Relaxed crystal structures

BiIrS (Pca21), relaxed in r2SCAN+D4:
{"group": "Pca2_1", "cell": {"a": 6.177, "b": 6.157, "c": 6.18}, "sites": [["Ir", "4a", 0.9807, 0.2781, 0.008], ["Bi", "4a", 0.6245, 0.8661, 0.6268], ["S", "4a", 0.3806, 0.6218, 0.3814]]}

Ir4TeS5 (P21212), relaxed in r2SCAN+D4:
{"group": "P2_12_12", "cell": {"a": 6.387, "b": 8.511, "c": 6.177}, "sites": [["Ir", "4c", 0.7733, 0.1091, 0.0084], ["Ir", "4c", 0.7057, 0.8832, 0.4886], ["S", "4c", 0.1438, 0.1502, 0.1405], ["S", "4c", 0.3549, 0.8544, 0.363], ["Te", "2a", 0, 0, 0.6994], ["S", "2b", 0, 0.5, 0.2004]]}

BiAu3S3 (R-3c), relaxed in r2SCAN+D4:
{"group": "R-3c", "cell": {"a": 7.916, "c": 18.529}, "sites": [["Bi", "6b", 0, 0, 0], ["Au", "18d", 0.5, 0, 0], ["S", "18e", 0.4085, 0, 0.25]]}

BiAu3S3 (P-3m1), relaxed in r2SCAN+D4:
{"group": "P-3m1", "cell": {"a": 9.683, "c": 4.613}, "sites": [["Bi", "2d", "1/3", "2/3", 0.3945], ["Au", "6g", 0.3467, 0, 0], ["S", "6i", 0.1977, 0.8023, 0.6681]]}

BiAu3S3 (P63), relaxed in r2SCAN+D4:
{"group": "P6_3", "cell": {"a": 6.922, "c": 7.943}, "sites": [["Bi", "2a", 0, 0, 0.03], ["S", "6c", 0.3626, 0.0539, 0.1659], ["Au", "6c", 0.5265, 0.0249, -0.0821]]}

LaAu3S3 (P6322), no spin, relaxed in r2SCAN+D4:
{"group": "P6_322", "cell": {"a": 6.946, "c": 7.654}, "sites": [["La", "2b", 0, 0, 0.25], ["Au", "6h", 0.4903, 0.9806, 0.25], ["S", "6g", 0.3132, 0, 0]]}
